Trigonal Lu3HfZn2Al6 from first principles

This crystal was derived from Sc2ZnAl3 (R-3m; itself a constructed crystal) by replacing 25% of the Sc by Hf in an ordered pattern, then replacing Sc by Lu.

How was it computed?
The geometry is from r2SCAN (VASP, 500 eV cutoff) under symmetry constraints. Values from PBEsol (VASP) and the machine-learned potential PET-OMat-S follow a separate relaxation.

Computing times, on virtual CPUs of a shared Intel Xeon server
Method | k-points | One run
r2SCAN (VASP) | 7×7×7 | not given
r2SCAN (GPAW) | 7×7×7 | 16 min on 8 CPUs
PBEsol (VASP) | 7×7×7 | not given
PET-OMat-S | n/a | under 1 s on 1 CPU
One run is the wall time to compute the 12-atom cell from scratch, at fixed geometry with those k-points, plus any analysis of its bands, orbitals and charges, which differs between methods.

The density of states is a broadened average over interpolated bands, and can be 20% or more from the value at the Fermi level itself.

Where are the atoms?
The crystal is trigonal, R3m (No. 160, hexagonal axes), with a = 5.395 Å, c = 25.979 Å. Its sites are Al 9b (0.5010, 0.0020, 0.2482), 9b (0.1663, 0.3326, 0.0851); Hf 3a (0, 0, 0.8126); Lu 3a (0, 0, 0.3122), 3a (0, 0, 0.6882), 3a (0, 0, 0.1872); Zn 3a (0, 0, 0.0001), 3a (0, 0, 0.4999).

What does the calculation predict?
Property | r2SCAN | PBEsol | PET-OMat-S
Formation energy (eV/atom) | −0.487 | −0.441 | −0.439
Volume per atom (Å³) | 18.19 | 17.95 | 18.53
Bulk modulus (GPa) | n/a | n/a | 89
Density of states within 0.4 eV of E_F (states/eV per atom) | 0.53 | 0.58 | n/a

It has no band gap in r2SCAN, and the states at the Fermi level are mainly Lu d and Hf d.

What is known of its stability?
At 0 K, PET-OMat-S finds no imaginary vibration in a supercell of 48 atoms.